Relaxed structures: Fm-3m VN(100) on I4/mcm Ta2B(001)

4 cells of VN(100) on 1 of Ta2B(001), with [01-1] along [010]; the film is strained by −0.5% and −0.5% in the plane and +0.5% along its normal. The learned potential PET-MAD placed the film on the substrate, for up to three pairs of terminations. DFT then relaxed up to 6 Å on each side of the interface, with the rest of the substrate held and the rest of the film rigid, and the same atoms of each slab alone.

The strained slab of Fm-3m VN(100) alone (24 N and 24 V atoms), relaxed in r2SCAN+rVV10:
48
Lattice="5.7682 0 0 0 5.7682 0 0 0 24" pbc="T T F"
N 4.333 1.428 6.758
N 1.442 1.451 6.755
N 1.45 4.327 6.826
N 4.324 4.319 6.828
V 0.013 0.022 7.059
V 2.868 0.028 7.057
V 2.907 2.851 7.059
V 5.764 2.855 7.058
V 1.399 1.352 8.872
V 4.376 1.526 8.873
V 4.283 4.235 8.917
V 1.493 4.411 8.916
N 2.948 0.032 8.97
N 2.828 2.844 8.971
N 0.065 2.91 8.971
N 5.711 5.734 8.972
N 1.374 1.433 10.977
N 4.408 1.437 10.978
N 1.527 4.319 10.994
N 4.255 4.32 10.994
V 2.891 0.126 11.074
V 2.892 2.74 11.075
V 0.006 2.998 11.062
V 0.009 5.636 11.064
V 1.448 1.437 13.04
V 4.332 1.437 13.04
N 0.006 2.879 13.04
N 2.89 2.879 13.04
V 1.448 4.321 13.04
V 4.332 4.321 13.04
N 0.006 5.763 13.04
N 2.89 5.763 13.04
N 1.451 1.434 15.077
N 4.335 1.434 15.077
N 1.451 4.318 15.077
N 4.335 4.318 15.077
V 0.007 2.875 15.195
V 2.891 2.875 15.195
V 0.007 5.759 15.195
V 2.891 5.759 15.195
V 1.448 1.438 16.998
V 4.332 1.438 16.998
V 1.448 4.322 16.998
V 4.332 4.322 16.998
N 0.01 2.882 17.252
N 2.894 2.882 17.252
N 0.01 5.766 17.252
N 2.894 5.766 17.252

The interface (10 B, 24 N, 20 Ta and 24 V atoms), relaxed in r2SCAN+rVV10:
78
Lattice="5.7682 0 0 0 5.7682 0 0 0 36" pbc="T T F"
B 2.886 2.882 6.522
Ta 1.904 0.962 7.158
Ta 4.807 1.903 7.156
Ta 0.965 3.869 7.158
Ta 3.872 4.804 7.154
B 2.889 2.885 8.304
B 0.002 5.767 8.412
Ta 3.853 0.982 9.572
Ta 0.986 1.918 9.573
Ta 4.785 3.852 9.573
Ta 1.918 4.785 9.573
B 0.002 5.767 10.76
B 2.885 2.883 10.869
Ta 1.922 0.962 12.014
Ta 4.806 1.922 12.014
Ta 0.962 3.846 12.014
Ta 3.846 4.806 12.014
B 2.883 2.884 13.236
B 5.768 0 13.291
Ta 3.846 0.939 14.434
Ta 0.938 1.92 14.433
Ta 4.826 3.846 14.43
Ta 1.919 4.828 14.431
B 2.885 2.884 15.481
B 5.766 5.765 15.567
Ta 1.808 0.991 16.95
Ta 0.986 3.943 16.941
Ta 4.763 1.812 16.954
Ta 3.942 4.769 16.955
B 2.875 2.878 17.131
N 1.399 1.378 19.076
V 2.881 2.85 19.097
N 1.276 4.186 19.103
N 4.167 4.449 19.142
N 4.33 1.454 19.163
V 5.728 5.742 19.258
V 5.498 3.042 19.352
V 2.61 5.591 19.356
V 1.363 1.339 21.102
N 2.731 2.864 21.225
V 1.334 4.39 21.156
N 2.83 0.011 21.3
V 4.232 1.542 21.318
N 5.723 2.881 21.281
V 4.176 4.255 21.257
N 5.625 5.766 21.258
N 1.327 1.501 23.248
N 4.209 1.324 23.307
V 5.522 2.841 23.273
V 2.896 2.852 23.261
N 1.335 4.225 23.255
N 4.216 4.376 23.282
V 0.047 5.741 23.349
V 2.605 5.753 23.365
V 1.34 1.434 25.313
V 4.224 1.434 25.313
N 2.782 2.876 25.313
N 5.666 2.876 25.313
V 1.34 4.318 25.313
V 4.224 4.318 25.313
N 2.782 5.76 25.313
N 5.666 5.76 25.313
N 1.343 1.431 27.349
N 4.227 1.431 27.349
N 1.343 4.315 27.349
N 4.227 4.315 27.349
V 2.783 2.872 27.468
V 5.667 2.872 27.468
V 2.783 5.756 27.468
V 5.667 5.756 27.468
V 1.34 1.435 29.27
V 4.224 1.435 29.27
V 1.34 4.319 29.27
V 4.224 4.319 29.27
N 2.786 2.879 29.524
N 5.67 2.879 29.524
N 2.786 5.763 29.524
N 5.67 5.763 29.524

The interface (10 B, 24 N, 20 Ta and 24 V atoms), relaxed in r2SCAN+rVV10:
78
Lattice="5.7682 0 0 0 5.7682 0 0 0 35.84" pbc="T T F"
Ta 3.847 0.958 6.689
Ta 0.962 1.921 6.688
Ta 4.809 3.846 6.692
Ta 1.923 4.812 6.689
B 2.885 2.882 7.826
B 0.003 5.767 7.829
Ta 1.903 0.982 9.063
Ta 4.787 1.903 9.064
Ta 0.983 3.865 9.063
Ta 3.867 4.787 9.064
B 2.885 2.883 10.299
B 0.001 5.767 10.297
Ta 3.846 0.962 11.501
Ta 0.962 1.922 11.501
Ta 4.806 3.846 11.501
Ta 1.922 4.806 11.501
B 0.002 0 12.695
B 2.884 2.884 12.698
Ta 1.927 0.959 13.931
Ta 4.812 1.926 13.926
Ta 0.959 3.844 13.931
Ta 3.844 4.812 13.927
B 0.003 0 15.078
B 2.885 2.885 15.075
Ta 3.879 0.989 16.441
Ta 4.778 3.874 16.443
Ta 0.99 1.895 16.468
Ta 1.898 4.778 16.47
B 2.888 2.88 16.753
B 0.001 5.766 16.755
V 0.069 0.034 18.678
V 2.823 2.912 18.675
N 4.279 1.394 18.864
N 1.382 1.516 18.872
N 4.384 4.277 18.864
N 1.518 4.402 18.867
V 5.602 2.779 19.032
V 3.058 5.667 19.032
V 4.415 1.445 20.946
N 2.883 2.84 20.871
V 4.238 4.323 20.945
N 0.006 5.727 20.87
N 2.879 0.082 20.998
V 1.317 1.456 21.022
N 0.016 2.966 20.996
V 1.576 4.345 21.008
V 0.011 0.184 22.873
V 2.889 3.068 22.874
N 1.543 1.485 23.02
N 4.257 1.481 22.996
N 1.364 4.371 23.015
N 4.416 4.364 22.994
V 0.008 2.777 23.06
V 2.9 5.659 23.07
N 0.007 0.064 25.025
N 2.891 0.064 25.025
V 1.449 1.507 25.025
V 4.333 1.507 25.025
N 0.007 2.949 25.025
N 2.891 2.949 25.025
V 1.449 4.391 25.025
V 4.333 4.391 25.025
N 1.453 1.504 27.062
N 4.337 1.504 27.062
N 1.453 4.388 27.062
N 4.337 4.388 27.062
V 0.008 0.06 27.18
V 2.893 0.06 27.18
V 0.008 2.944 27.18
V 2.893 2.944 27.18
V 1.449 1.508 28.983
V 4.333 1.508 28.983
V 1.449 4.392 28.983
V 4.333 4.392 28.983
N 0.011 0.067 29.237
N 2.895 0.067 29.237
N 0.011 2.952 29.237
N 2.895 2.952 29.237
